Relaxed crystal structures

CuGa2RhS5 (Cmcm), relaxed in r2SCAN+rVV10:
{"group": "Cmcm", "cell": {"a": 3.715, "b": 6.336, "c": 29.764}, "sites": [["Cu", "4c", 0, 0.348, 0.25], ["Ga", "8f", 0, 0.3081, 0.6143], ["Rh", "4a", 0, 0, 0], ["S", "4c", 0, 0.0123, 0.25], ["S", "8f", 0, 0.3292, 0.5384], ["S", "8f", 0, 0.3565, 0.1461]]}

CuGa2RhS5 (Cm), relaxed in r2SCAN+rVV10:
{"group": "Cm", "cell": {"a": 6.327, "b": 10.942, "c": 14.798, "beta": 98.24}, "sites": [["Rh", "2a", 0, 0, 0], ["Rh", "4b", -0.01, 0.3334, 0.0001], ["S", "2a", 0.6828, 0, 0.0783], ["S", "4b", 0.6875, 0.3349, 0.0779], ["Ga", "2a", 0.7332, 0, 0.2323], ["Cu", "4b", 0.735, 0.3339, 0.2276], ["S", "2a", 0.416, 0, 0.2874], ["S", "4b", 0.4227, 0.3313, 0.2853], ["Ga", "2a", 0.4753, 0, 0.4401], ["Ga", "4b", 0.471, 0.3349, 0.4384], ["S", "2a", 0.163, 0, 0.5047], ["S", "4b", 0.1603, 0.3315, 0.5042], ["S", "2a", 0.298, 0, 0.9216], ["S", "4b", 0.3021, 0.332, 0.9234], ["Cu", "2a", 0.2492, 0, 0.7713], ["Ga", "4b", 0.2496, 0.3322, 0.7651], ["S", "2a", 0.5637, 0, 0.7124], ["S", "4b", 0.5629, 0.3335, 0.7092]]}

CuGa2RhS5 (Pm), relaxed in r2SCAN+rVV10:
{"group": "Pm", "cell": {"a": 6.293, "b": 3.651, "c": 14.705, "beta": 96.9}, "sites": [["Rh", "1a", 0, 0, 0], ["Rh", "1b", 0.4869, 0.5, -0.0019], ["S", "1a", 0.6762, 0, 0.0758], ["S", "1b", 0.1862, 0.5, 0.0787], ["Ga", "1a", 0.7314, 0, 0.2315], ["Cu", "1b", 0.2206, 0.5, 0.2295], ["S", "1a", 0.4065, 0, 0.2875], ["S", "1b", 0.9073, 0.5, 0.2903], ["Ga", "1a", 0.4787, 0, 0.4405], ["S", "1b", 0.6299, 0.5, 0.5166], ["S", "1a", 0.1202, 0, 0.4791], ["Ga", "1b", 0.009, 0.5, 0.5548], ["S", "1a", 0.5777, 0, 0.7092], ["S", "1b", 0.0811, 0.5, 0.7084], ["Cu", "1a", 0.2636, 0, 0.7694], ["Ga", "1b", 0.7569, 0.5, 0.7662], ["S", "1a", 0.3003, 0, 0.9197], ["S", "1b", 0.8114, 0.5, 0.9221]]}

CuGa2RhS5 (R3m), relaxed in r2SCAN+rVV10:
{"group": "R3m", "cell": {"a": 7.227, "c": 44.192}, "sites": [["Rh", "9b", 0.5009, 0.4991, 0], ["S", "3a", 0, 0, 0.6927], ["S", "9b", 0.162, 0.838, 0.0249], ["Cu", "3a", 0, 0, 0.7425], ["Ga", "9b", 0.172, 0.828, 0.0746], ["S", "3a", 0, 0, 0.4329], ["S", "9b", 0.8332, 0.1668, 0.096], ["Ga", "9b", 0.8282, 0.1718, 0.1503], ["S", "3a", 0, 0, 0.1693], ["S", "9b", 0.4879, 0.5121, 0.1644], ["Cu", "9b", 0.5076, 0.4924, 0.2156], ["S", "3a", 0, 0, 0.9042], ["S", "9b", 0.1741, 0.8259, 0.2359], ["Rh", "3a", 0, 0, 0.6014], ["Ga", "3a", 0, 0, 0.2536], ["Ga", "3a", 0, 0, 0.9546], ["S", "3a", 0, 0, 0.307], ["S", "9b", 0.48, 0.52, 0.3027]]}

CuGa2RhS5 (Pc), relaxed in r2SCAN+rVV10:
{"group": "Pc", "cell": {"a": 14.759, "b": 7.274, "c": 6.328, "beta": 98.53}, "sites": [["Rh", "2a", 0, 0.8751, 0], ["Rh", "2a", 0.0019, 0.375, 0.0071], ["S", "2a", 0.0795, 0.877, 0.6993], ["S", "2a", 0.078, 0.3736, 0.6955], ["Cu", "2a", 0.2302, 0.8693, 0.7477], ["Ga", "2a", 0.2349, 0.3856, 0.7437], ["S", "2a", 0.2863, 0.8751, 0.4309], ["S", "2a", 0.2939, 0.373, 0.4377], ["Ga", "2a", 0.4397, 0.8572, 0.4757], ["Ga", "2a", 0.5608, 0.358, 0.5194], ["S", "2a", 0.5087, 0.9013, 0.1797], ["S", "2a", 0.4903, 0.4014, 0.1768], ["S", "2a", 0.7076, 0.8731, 0.5694], ["S", "2a", 0.7147, 0.3756, 0.5758], ["Ga", "2a", 0.7665, 0.885, 0.263], ["Cu", "2a", 0.7724, 0.3688, 0.2594], ["S", "2a", 0.9236, 0.8735, 0.3114], ["S", "2a", 0.9225, 0.377, 0.3079]]}

CuGa2RhS5 (Cmc21), relaxed in r2SCAN+rVV10:
{"group": "Cmc2_1", "cell": {"a": 10.921, "b": 6.316, "c": 29.403}, "sites": [["Rh", "4a", 0, 0.0071, 0], ["Rh", "8b", 0.3334, 0.9972, 0.0001], ["S", "4a", 0, 0.6639, 0.0393], ["S", "8b", 0.3349, 0.6686, 0.0389], ["Ga", "4a", 0, 0.6627, 0.1161], ["Cu", "8b", 0.334, 0.6659, 0.1131], ["S", "4a", 0, 0.3272, 0.144], ["S", "8b", 0.3313, 0.3342, 0.143], ["Ga", "4a", 0, 0.3357, 0.2203], ["Ga", "8b", 0.3352, 0.3301, 0.2195], ["S", "4a", 0, 0.6661, 0.2541], ["S", "8b", 0.3329, 0.6646, 0.2521], ["S", "4a", 0, 0.3316, 0.9609], ["S", "8b", 0.332, 0.335, 0.9617], ["Cu", "4a", 0, 0.333, 0.8861], ["Ga", "8b", 0.3322, 0.3356, 0.8829], ["S", "4a", 0, 0.667, 0.8566], ["S", "8b", 0.3335, 0.6677, 0.8549]]}

CuGa2RhS5 (Cm), relaxed in r2SCAN+rVV10:
{"group": "Cm", "cell": {"a": 12.657, "b": 7.296, "c": 14.919, "beta": 98.01}, "sites": [["Rh", "2a", -0.0016, 0, 0.0007], ["Rh", "2a", 0.5, 0, 0], ["Rh", "4b", 0.2513, 0.2527, 0.001], ["S", "2a", 0.3476, 0, 0.079], ["S", "2a", 0.8461, 0, 0.0789], ["S", "4b", 0.5957, 0.2472, 0.0766], ["Cu", "2a", 0.3753, 0, 0.2271], ["Cu", "2a", 0.8742, 0, 0.2277], ["Ga", "4b", 0.6177, 0.2553, 0.2321], ["S", "2a", 0.2177, 0, 0.2825], ["S", "2a", 0.7164, 0, 0.2853], ["S", "4b", 0.4624, 0.2497, 0.2879], ["Cu", "2a", 0.2375, 0, 0.435], ["Ga", "2a", 0.7478, 0, 0.4481], ["Ga", "4b", 0.492, 0.2601, 0.4444], ["S", "2a", 0.0886, 0, 0.503], ["S", "2a", 0.5849, 0, 0.5004], ["S", "4b", 0.333, 0.2428, 0.4957], ["S", "2a", 0.1549, 0, 0.9246], ["S", "2a", 0.6553, 0, 0.923], ["S", "4b", 0.4033, 0.2509, 0.9252], ["Ga", "2a", 0.1222, 0, 0.7686], ["Cu", "2a", 0.6296, 0, 0.7749], ["Ga", "4b", 0.381, 0.2593, 0.7672], ["S", "2a", 0.2862, 0, 0.7154], ["S", "2a", 0.7827, 0, 0.7118], ["S", "4b", 0.5371, 0.2456, 0.7128]]}

CuGa2RhS5 (Cm), relaxed in r2SCAN+rVV10:
{"group": "Cm", "cell": {"a": 6.32, "b": 18.247, "c": 14.934, "beta": 97.9}, "sites": [["Rh", "2a", 0, 0, 0], ["Rh", "4b", -0.0021, 0.2007, -0.0018], ["Rh", "4b", 0.0015, 0.4013, -0.0007], ["S", "2a", 0.6889, 0, 0.077], ["S", "4b", 0.6931, 0.2006, 0.0768], ["S", "4b", 0.6912, 0.3999, 0.0763], ["Cu", "2a", 0.7429, 0, 0.225], ["Cu", "4b", 0.7426, 0.2007, 0.225], ["Ga", "4b", 0.7406, 0.4014, 0.2328], ["S", "2a", 0.4332, 0, 0.2855], ["S", "4b", 0.4283, 0.1999, 0.281], ["S", "4b", 0.4206, 0.3996, 0.2831], ["Cu", "2a", 0.4752, 0, 0.4403], ["Ga", "4b", 0.4841, 0.1969, 0.4349], ["Ga", "4b", 0.4741, 0.4034, 0.4386], ["S", "2a", 0.162, 0, 0.4996], ["S", "4b", 0.1656, 0.2, 0.4938], ["S", "4b", 0.1636, 0.3999, 0.4971], ["S", "2a", 0.3089, 0, 0.9215], ["S", "4b", 0.3101, 0.2005, 0.9238], ["S", "4b", 0.3065, 0.4012, 0.9237], ["Cu", "2a", 0.2623, 0, 0.7718], ["Ga", "4b", 0.2509, 0.1984, 0.7699], ["Ga", "4b", 0.2635, 0.404, 0.7676], ["S", "2a", 0.5719, 0, 0.7082], ["S", "4b", 0.5702, 0.1987, 0.712], ["S", "4b", 0.5748, 0.3999, 0.7107]]}

CuGa2RhS5 (Pm), relaxed in r2SCAN+rVV10:
{"group": "Pm", "cell": {"a": 6.321, "b": 14.589, "c": 14.925, "beta": 98.01}, "sites": [["Rh", "1a", 0, 0, 0], ["Rh", "2c", 0.5018, 0.1236, -0.0005], ["Rh", "2c", -0.0016, 0.2512, -0.0017], ["Rh", "2c", 0.4965, 0.3752, -0.0008], ["Rh", "1b", 0.0068, 0.5, -0.0007], ["S", "1a", 0.6893, 0, 0.0771], ["S", "2c", 0.1917, 0.1253, 0.0762], ["S", "2c", 0.6952, 0.2502, 0.0773], ["S", "2c", 0.1926, 0.3754, 0.0761], ["S", "1b", 0.6887, 0.5, 0.0773], ["Cu", "1a", 0.7427, 0, 0.2253], ["Ga", "2c", 0.2401, 0.1223, 0.2318], ["Cu", "2c", 0.7435, 0.2486, 0.2256], ["Cu", "2c", 0.2408, 0.3735, 0.2245], ["Ga", "1b", 0.7411, 0.5, 0.2313], ["S", "1a", 0.4343, 0, 0.2866], ["S", "2c", 0.9232, 0.1247, 0.2852], ["S", "2c", 0.4282, 0.2499, 0.2808], ["S", "2c", 0.9283, 0.3734, 0.282], ["S", "1b", 0.419, 0.5, 0.2814], ["Cu", "1a", 0.4752, 0, 0.4416], ["Ga", "2c", 0.9747, 0.1195, 0.44], ["Ga", "2c", 0.4821, 0.2437, 0.4338], ["Ga", "2c", 0.9796, 0.3743, 0.4344], ["Ga", "1b", 0.4823, 0.5, 0.4335], ["S", "1a", 0.1644, 0, 0.5029], ["S", "2c", 0.6648, 0.1253, 0.4989], ["S", "2c", 0.1677, 0.2507, 0.4963], ["S", "2c", 0.6645, 0.3744, 0.4958], ["S", "1b", 0.1696, 0.5, 0.4976], ["S", "1a", 0.309, 0, 0.9218], ["S", "2c", 0.8064, 0.1239, 0.9237], ["S", "2c", 0.3102, 0.2513, 0.9234], ["S", "2c", 0.8094, 0.3747, 0.9233], ["S", "1b", 0.305, 0.5, 0.9214], ["Cu", "1a", 0.2625, 0, 0.7727], ["Ga", "2c", 0.7627, 0.1213, 0.7667], ["Ga", "2c", 0.245, 0.2511, 0.7683], ["Ga", "2c", 0.7651, 0.3774, 0.7675], ["Cu", "1b", 0.2585, 0.5, 0.7724], ["S", "1a", 0.5712, 0, 0.7092], ["S", "2c", 0.0756, 0.1243, 0.712], ["S", "2c", 0.5691, 0.25, 0.7132], ["S", "2c", 0.0731, 0.3762, 0.7086], ["S", "1b", 0.5718, 0.5, 0.7123]]}

CuGa2RhS5 (P1), relaxed in r2SCAN+rVV10:
{"group": "P1", "cell": {"a": 6.321, "b": 9.654, "c": 15.375, "alpha": 74.33, "beta": 97.87, "gamma": 109.11}, "sites": [["Rh", "1a", 0, 0, 0], ["Rh", "1a", 0.1991, 0.4024, -0.0021], ["Rh", "1a", 0.4029, 0.803, -0.0009], ["Rh", "1a", 0.6002, 0.1978, -0.0007], ["Rh", "1a", 0.7975, 0.5994, -0.0022], ["S", "1a", 0.6739, 0.9691, 0.0769], ["S", "1a", 0.8791, 0.3707, 0.0767], ["S", "1a", 0.0763, 0.7688, 0.0761], ["S", "1a", 0.2768, 0.1699, 0.0763], ["S", "1a", 0.4777, 0.5679, 0.0765], ["Cu", "1a", 0.7, 0.91, 0.225], ["Cu", "1a", 0.9002, 0.3115, 0.225], ["Ga", "1a", 0.0975, 0.709, 0.2326], ["Ga", "1a", 0.2947, 0.1039, 0.2329], ["Cu", "1a", 0.498, 0.5075, 0.2248], ["S", "1a", 0.3782, 0.8854, 0.285], ["S", "1a", 0.5744, 0.2867, 0.2816], ["S", "1a", 0.7656, 0.6857, 0.2823], ["S", "1a", 0.9667, 0.0873, 0.283], ["S", "1a", 0.1748, 0.487, 0.2817], ["Cu", "1a", 0.3912, 0.8232, 0.4397], ["Ga", "1a", 0.5965, 0.2188, 0.4358], ["Ga", "1a", 0.7929, 0.6307, 0.4376], ["Ga", "1a", 0.9864, 0.0174, 0.4386], ["Ga", "1a", 0.2031, 0.4308, 0.4359], ["S", "1a", 0.0661, 0.7992, 0.4988], ["S", "1a", 0.2697, 0.201, 0.4946], ["S", "1a", 0.4691, 0.6004, 0.4971], ["S", "1a", 0.6679, 0.0001, 0.4971], ["S", "1a", 0.87, 0.4022, 0.494], ["S", "1a", 0.324, 0.0317, 0.9215], ["S", "1a", 0.525, 0.4317, 0.9232], ["S", "1a", 0.7224, 0.8333, 0.9235], ["S", "1a", 0.9199, 0.2282, 0.9239], ["S", "1a", 0.1244, 0.63, 0.9232], ["Cu", "1a", 0.3056, 0.092, 0.7719], ["Ga", "1a", 0.494, 0.4898, 0.7689], ["Ga", "1a", 0.7121, 0.9014, 0.7673], ["Ga", "1a", 0.9041, 0.2852, 0.7681], ["Ga", "1a", 0.0977, 0.6961, 0.7689], ["S", "1a", 0.6277, 0.1175, 0.7084], ["S", "1a", 0.825, 0.5128, 0.7116], ["S", "1a", 0.0306, 0.9167, 0.7105], ["S", "1a", 0.2294, 0.3164, 0.7102], ["S", "1a", 0.4279, 0.719, 0.7111]]}

CuGa2RhS5 (Cm), relaxed in r2SCAN+rVV10:
{"group": "Cm", "cell": {"a": 6.321, "b": 18.245, "c": 14.743, "beta": 90.01}, "sites": [["Rh", "2a", 0, 0, 0], ["Rh", "4b", 0.9986, 0.2007, 0.9981], ["Rh", "4b", 0.0016, 0.4013, 0.9992], ["S", "2a", 0.6638, 0, 0.0772], ["S", "4b", 0.6683, 0.2006, 0.077], ["S", "4b", 0.6665, 0.3998, 0.0765], ["Cu", "2a", 0.6696, 0, 0.2257], ["Cu", "4b", 0.6696, 0.2009, 0.2257], ["Ga", "4b", 0.6652, 0.4015, 0.2335], ["S", "2a", 0.3407, 0, 0.2865], ["S", "4b", 0.3372, 0.1998, 0.282], ["S", "4b", 0.3287, 0.3996, 0.2837], ["Cu", "2a", 0.3338, 0, 0.4423], ["Ga", "4b", 0.3428, 0.1968, 0.4364], ["Ga", "4b", 0.3319, 0.4034, 0.4397], ["S", "2a", 0.0011, 0, 0.5006], ["S", "4b", 0.0048, 0.2, 0.4952], ["S", "4b", 0.003, 0.3999, 0.4992], ["S", "2a", 0.334, 0, 0.921], ["S", "4b", 0.3349, 0.2004, 0.9234], ["S", "4b", 0.3314, 0.4012, 0.9235], ["Cu", "2a", 0.3346, 0, 0.7705], ["Ga", "4b", 0.3258, 0.1982, 0.769], ["Ga", "4b", 0.3388, 0.4041, 0.767], ["S", "2a", 0.6652, 0, 0.7078], ["S", "4b", 0.6644, 0.1988, 0.7111], ["S", "4b", 0.668, 0.3999, 0.7089]]}

CuGa2RhS5 (P1), relaxed in r2SCAN:
{"group": "P1", "cell": {"a": 6.348, "b": 9.683, "c": 15.646, "alpha": 74.72, "beta": 97.8, "gamma": 109.14}, "sites": [["Rh", "1a", 0, 0, 0], ["Rh", "1a", 0.2, 0.3971, 0.9989], ["Rh", "1a", 0.4083, 0.798, 0.9991], ["Rh", "1a", 0.611, 0.1973, 0.9998], ["Rh", "1a", 0.8014, 0.5952, 0.9985], ["S", "1a", 0.6832, 0.9682, 0.0757], ["S", "1a", 0.8818, 0.3667, 0.0753], ["S", "1a", 0.0805, 0.7643, 0.076], ["S", "1a", 0.2765, 0.1687, 0.0757], ["S", "1a", 0.4832, 0.5677, 0.0756], ["Cu", "1a", 0.7039, 0.9086, 0.2215], ["Cu", "1a", 0.9023, 0.31, 0.2214], ["Ga", "1a", 0.1015, 0.7071, 0.2294], ["Ga", "1a", 0.2957, 0.1034, 0.2292], ["Cu", "1a", 0.5032, 0.5087, 0.2217], ["S", "1a", 0.3819, 0.8861, 0.2797], ["S", "1a", 0.5767, 0.2868, 0.2769], ["S", "1a", 0.7721, 0.6856, 0.2795], ["S", "1a", 0.9697, 0.0867, 0.2795], ["S", "1a", 0.1782, 0.4858, 0.2775], ["Cu", "1a", 0.3955, 0.8252, 0.4328], ["Ga", "1a", 0.6015, 0.221, 0.4287], ["Ga", "1a", 0.7979, 0.6319, 0.4324], ["Ga", "1a", 0.9905, 0.0189, 0.4322], ["Ga", "1a", 0.2074, 0.4321, 0.4291], ["S", "1a", 0.0713, 0.8023, 0.4914], ["S", "1a", 0.2748, 0.2033, 0.4865], ["S", "1a", 0.4726, 0.6027, 0.4889], ["S", "1a", 0.6728, 0.0031, 0.4892], ["S", "1a", 0.875, 0.4039, 0.4865], ["S", "1a", 0.9237, 0.2263, 0.9234], ["S", "1a", 0.128, 0.6253, 0.925], ["S", "1a", 0.3289, 0.0278, 0.9251], ["S", "1a", 0.5288, 0.4274, 0.9248], ["S", "1a", 0.7265, 0.8287, 0.9257], ["Cu", "1a", 0.9076, 0.2858, 0.7759], ["Ga", "1a", 0.0974, 0.6822, 0.7733], ["Ga", "1a", 0.3185, 0.0947, 0.7731], ["Ga", "1a", 0.5124, 0.4823, 0.7719], ["Ga", "1a", 0.7004, 0.8932, 0.7732], ["S", "1a", 0.2333, 0.3103, 0.7166], ["S", "1a", 0.4299, 0.7084, 0.717], ["S", "1a", 0.6323, 0.1115, 0.7131], ["S", "1a", 0.8344, 0.5102, 0.7141], ["S", "1a", 0.0308, 0.9112, 0.7187]]}

CuGa3Rh2S8 (C2/m), no spin, relaxed in r2SCAN+rVV10:
{"group": "C2/m", "cell": {"a": 12.576, "b": 7.264, "c": 11.718, "beta": 89.84}, "sites": [["Rh", "4i", 0.2483, 0, -0.0007], ["Rh", "4g", 0, 0.2447, 0], ["S", "4i", 0.0826, 0, 0.0983], ["S", "4i", 0.5829, 0, 0.0982], ["S", "8j", 0.3334, 0.251, 0.0967], ["Cu", "4i", 0.0835, 0, 0.2845], ["Ga", "4i", 0.5889, 0, 0.2937], ["Ga", "8j", 0.3296, 0.259, 0.2956], ["S", "4i", 0.9195, 0, 0.365], ["S", "4i", 0.416, 0, 0.3624], ["S", "8j", 0.1642, 0.2458, 0.3662]]}

CuGa2RhS5 (P21/m), relaxed in r2SCAN+rVV10:
{"group": "P2_1/m", "cell": {"a": 6.332, "b": 3.624, "c": 14.968, "beta": 98.41}, "sites": [["Cu", "2e", 0.0062, 0.25, 0.2262], ["Ga", "2e", 0.1225, 0.25, 0.5737], ["Ga", "2e", 0.5213, 0.25, 0.7688], ["Rh", "2e", 0.2428, 0.25, 0.9995], ["S", "2e", 0.1575, 0.25, 0.7233], ["S", "2e", 0.349, 0.25, 0.2958], ["S", "2e", 0.5589, 0.25, 0.9227], ["S", "2e", 0.7634, 0.25, 0.5025], ["S", "2e", 0.9473, 0.25, 0.0777]]}

CuGa2RhS5 (P21/m), relaxed in r2SCAN:
{"group": "P2_1/m", "cell": {"a": 6.373, "b": 3.636, "c": 15.099, "beta": 98.74}, "sites": [["Cu", "2e", 0.0075, 0.25, 0.2248], ["Ga", "2e", 0.1196, 0.25, 0.5746], ["Ga", "2e", 0.517, 0.25, 0.7703], ["Rh", "2e", 0.2429, 0.25, 0.9998], ["S", "2e", 0.154, 0.25, 0.7234], ["S", "2e", 0.3515, 0.25, 0.2923], ["S", "2e", 0.5572, 0.25, 0.9234], ["S", "2e", 0.7653, 0.25, 0.5001], ["S", "2e", 0.9477, 0.25, 0.0769]]}
